Relaxed structures: MgV2O2F8

Biaxial strain was applied to MgV2O2F8 in the (001) plane. Positive strain is tensile. Indices refer to the conventional cell of the ordered crystal (C2/m). The atoms and the rest of the lattice relaxed, so that the only stress is the imposed one.

MgV2O2F8 (C2/m), relaxed in HSE06+D3 (VASP):
{"group": "C2/m", "cell": {"a": 8.524, "b": 6.41, "c": 7.63, "beta": 116.85}, "sites": [["F", "4i", 0.0437, 0.5, 0.8594], ["F", "4i", 0.1183, 0, 0.8269], ["F", "8j", 0.1667, 0.2197, 0.1642], ["Mg", "2a", 0, 0, 0], ["O", "4i", 0.2301, 0, 0.5545], ["V", "4i", 0.1889, 0.5, 0.2191]]}

MgV2O2F8 (C2/m), relaxed in rev-vdW-DF2 (VASP):
{"group": "C2/m", "cell": {"a": 8.53, "b": 6.452, "c": 7.535, "beta": 116.9}, "sites": [["F", "4i", 0.047, 0.5, 0.8593], ["F", "4i", 0.115, 0, 0.8206], ["F", "8j", 0.1676, 0.2193, 0.1658], ["Mg", "2a", 0, 0, 0], ["O", "4i", 0.2312, 0, 0.5443], ["V", "4i", 0.1883, 0.5, 0.2219]]}

MgV2O2F8 (C2/m), relaxed in r2SCAN+D3(BJ) (VASP):
{"group": "C2/m", "cell": {"a": 8.45, "b": 6.398, "c": 7.423, "beta": 117.11}, "sites": [["F", "4i", 0.0493, 0.5, 0.8627], ["F", "4i", 0.1135, 0, 0.8192], ["F", "8j", 0.1678, 0.2186, 0.1656], ["Mg", "2a", 0, 0, 0], ["O", "4i", 0.2317, 0, 0.5424], ["V", "4i", 0.1883, 0.5, 0.2214]]}

MgV2O2F8 (C2/m), -2% biaxial strain in the (001) plane, relaxed in HSE06+D3 (VASP):
{"group": "C2/m", "cell": {"a": 8.351, "b": 6.282, "c": 7.7, "beta": 115.74}, "sites": [["F", "4i", 0.0476, 0.5, 0.8607], ["F", "4i", 0.1139, 0, 0.8217], ["F", "8j", 0.1685, 0.2163, 0.1649], ["Mg", "2a", 0, 0, 0], ["O", "4i", 0.2366, 0, 0.5555], ["V", "4i", 0.1881, 0.5, 0.2224]]}

MgV2O2F8 (C2/m), -2% biaxial strain in the (001) plane, relaxed in rev-vdW-DF2 (VASP):
{"group": "C2/m", "cell": {"a": 8.359, "b": 6.323, "c": 7.61, "beta": 115.96}, "sites": [["F", "4i", 0.0508, 0.5, 0.8613], ["F", "4i", 0.11, 0, 0.8152], ["F", "8j", 0.17, 0.2158, 0.1667], ["Mg", "2a", 0, 0, 0], ["O", "4i", 0.2371, 0, 0.5457], ["V", "4i", 0.188, 0.5, 0.2249]]}

MgV2O2F8 (C2/m), -2% biaxial strain in the (001) plane, relaxed in r2SCAN+D3(BJ) (VASP):
{"group": "C2/m", "cell": {"a": 8.281, "b": 6.27, "c": 7.47, "beta": 115.82}, "sites": [["F", "4i", 0.0543, 0.5, 0.8654], ["F", "4i", 0.1094, 0, 0.8132], ["F", "8j", 0.1692, 0.2151, 0.1664], ["Mg", "2a", 0, 0, 0], ["O", "4i", 0.2411, 0, 0.5441], ["V", "4i", 0.1863, 0.5, 0.2241]]}

MgV2O2F8 (C2/m), -1% biaxial strain in the (001) plane, relaxed in HSE06+D3 (VASP):
{"group": "C2/m", "cell": {"a": 8.436, "b": 6.346, "c": 7.647, "beta": 116.05}, "sites": [["F", "4i", 0.0464, 0.5, 0.8603], ["F", "4i", 0.1166, 0, 0.824], ["F", "8j", 0.1669, 0.218, 0.1645], ["Mg", "2a", 0, 0, 0], ["O", "4i", 0.2356, 0, 0.5551], ["V", "4i", 0.1875, 0.5, 0.2207]]}

MgV2O2F8 (C2/m), -1% biaxial strain in the (001) plane, relaxed in rev-vdW-DF2 (VASP):
{"group": "C2/m", "cell": {"a": 8.445, "b": 6.387, "c": 7.576, "beta": 116.47}, "sites": [["F", "4i", 0.0489, 0.5, 0.8605], ["F", "4i", 0.1124, 0, 0.8179], ["F", "8j", 0.1689, 0.2175, 0.1662], ["Mg", "2a", 0, 0, 0], ["O", "4i", 0.2339, 0, 0.5452], ["V", "4i", 0.1882, 0.5, 0.2233]]}

MgV2O2F8 (C2/m), -1% biaxial strain in the (001) plane, relaxed in r2SCAN+D3(BJ) (VASP):
{"group": "C2/m", "cell": {"a": 8.366, "b": 6.334, "c": 7.465, "beta": 116.73}, "sites": [["F", "4i", 0.0512, 0.5, 0.8641], ["F", "4i", 0.1109, 0, 0.8165], ["F", "8j", 0.1692, 0.2168, 0.1661], ["Mg", "2a", 0, 0, 0], ["O", "4i", 0.2342, 0, 0.5432], ["V", "4i", 0.1883, 0.5, 0.2228]]}

MgV2O2F8 (C2/m), +1% biaxial strain in the (001) plane, relaxed in HSE06+D3 (VASP):
{"group": "C2/m", "cell": {"a": 8.607, "b": 6.474, "c": 7.602, "beta": 117.23}, "sites": [["F", "4i", 0.042, 0.5, 0.8589], ["F", "4i", 0.1207, 0, 0.8298], ["F", "8j", 0.1656, 0.2215, 0.1634], ["Mg", "2a", 0, 0, 0], ["O", "4i", 0.2281, 0, 0.5547], ["V", "4i", 0.1889, 0.5, 0.2172]]}

MgV2O2F8 (C2/m), +1% biaxial strain in the (001) plane, relaxed in rev-vdW-DF2 (VASP):
{"group": "C2/m", "cell": {"a": 8.615, "b": 6.516, "c": 7.493, "beta": 117.34}, "sites": [["F", "4i", 0.045, 0.5, 0.858], ["F", "4i", 0.1174, 0, 0.8234], ["F", "8j", 0.1665, 0.2211, 0.1654], ["Mg", "2a", 0, 0, 0], ["O", "4i", 0.2283, 0, 0.5432], ["V", "4i", 0.1885, 0.5, 0.2206]]}

MgV2O2F8 (C2/m), +1% biaxial strain in the (001) plane, relaxed in r2SCAN+D3(BJ) (VASP):
{"group": "C2/m", "cell": {"a": 8.535, "b": 6.462, "c": 7.388, "beta": 117.57}, "sites": [["F", "4i", 0.0472, 0.5, 0.8613], ["F", "4i", 0.1161, 0, 0.8222], ["F", "8j", 0.1666, 0.2205, 0.1651], ["Mg", "2a", 0, 0, 0], ["O", "4i", 0.2286, 0, 0.5414], ["V", "4i", 0.1885, 0.5, 0.22]]}

MgV2O2F8 (C2/m), +2% biaxial strain in the (001) plane, relaxed in HSE06+D3 (VASP):
{"group": "C2/m", "cell": {"a": 8.692, "b": 6.538, "c": 7.55, "beta": 117.67}, "sites": [["F", "4i", 0.04, 0.5, 0.8575], ["F", "4i", 0.123, 0, 0.8322], ["F", "8j", 0.1646, 0.2234, 0.1632], ["Mg", "2a", 0, 0, 0], ["O", "4i", 0.2254, 0, 0.5532], ["V", "4i", 0.1891, 0.5, 0.2162]]}

MgV2O2F8 (C2/m), +2% biaxial strain in the (001) plane, relaxed in rev-vdW-DF2 (VASP):
{"group": "C2/m", "cell": {"a": 8.701, "b": 6.581, "c": 7.453, "beta": 117.81}, "sites": [["F", "4i", 0.0427, 0.5, 0.8564], ["F", "4i", 0.1199, 0, 0.8263], ["F", "8j", 0.1656, 0.223, 0.1649], ["Mg", "2a", 0, 0, 0], ["O", "4i", 0.2252, 0, 0.542], ["V", "4i", 0.1888, 0.5, 0.2194]]}

MgV2O2F8 (C2/m), +2% biaxial strain in the (001) plane, relaxed in r2SCAN+D3(BJ) (VASP):
{"group": "C2/m", "cell": {"a": 8.619, "b": 6.526, "c": 7.348, "beta": 118.0}, "sites": [["F", "4i", 0.0449, 0.5, 0.8595], ["F", "4i", 0.1186, 0, 0.8252], ["F", "8j", 0.1655, 0.2224, 0.1647], ["Mg", "2a", 0, 0, 0], ["O", "4i", 0.2255, 0, 0.54], ["V", "4i", 0.1888, 0.5, 0.219]]}

MgV2O2F8 (C2/m), +2% biaxial strain in the (001) plane, other dimensions held, relaxed in HSE06+D3 (VASP):
{"group": "C2/m", "cell": {"a": 8.692, "b": 6.538, "c": 7.659, "beta": 117.17}, "sites": [["F", "4i", 0.0408, 0.5, 0.8595], ["F", "4i", 0.1244, 0, 0.8348], ["F", "8j", 0.1633, 0.2233, 0.161], ["Mg", "2a", 0, 0, 0], ["O", "4i", 0.2287, 0, 0.5603], ["V", "4i", 0.1876, 0.5, 0.2133]]}

MgV2O2F8 (C2/m), +2% biaxial strain in the (001) plane, other dimensions held, relaxed in rev-vdW-DF2 (VASP):
{"group": "C2/m", "cell": {"a": 8.701, "b": 6.581, "c": 7.566, "beta": 117.36}, "sites": [["F", "4i", 0.0434, 0.5, 0.8586], ["F", "4i", 0.1211, 0, 0.829], ["F", "8j", 0.1644, 0.2228, 0.163], ["Mg", "2a", 0, 0, 0], ["O", "4i", 0.2281, 0, 0.5492], ["V", "4i", 0.1875, 0.5, 0.2167]]}

MgV2O2F8 (C2/m), +2% biaxial strain in the (001) plane, other dimensions held, relaxed in r2SCAN+D3(BJ) (VASP):
{"group": "C2/m", "cell": {"a": 8.62, "b": 6.526, "c": 7.455, "beta": 117.56}, "sites": [["F", "4i", 0.0457, 0.5, 0.8618], ["F", "4i", 0.1198, 0, 0.8277], ["F", "8j", 0.1643, 0.2222, 0.1628], ["Mg", "2a", 0, 0, 0], ["O", "4i", 0.2285, 0, 0.547], ["V", "4i", 0.1875, 0.5, 0.2163]]}
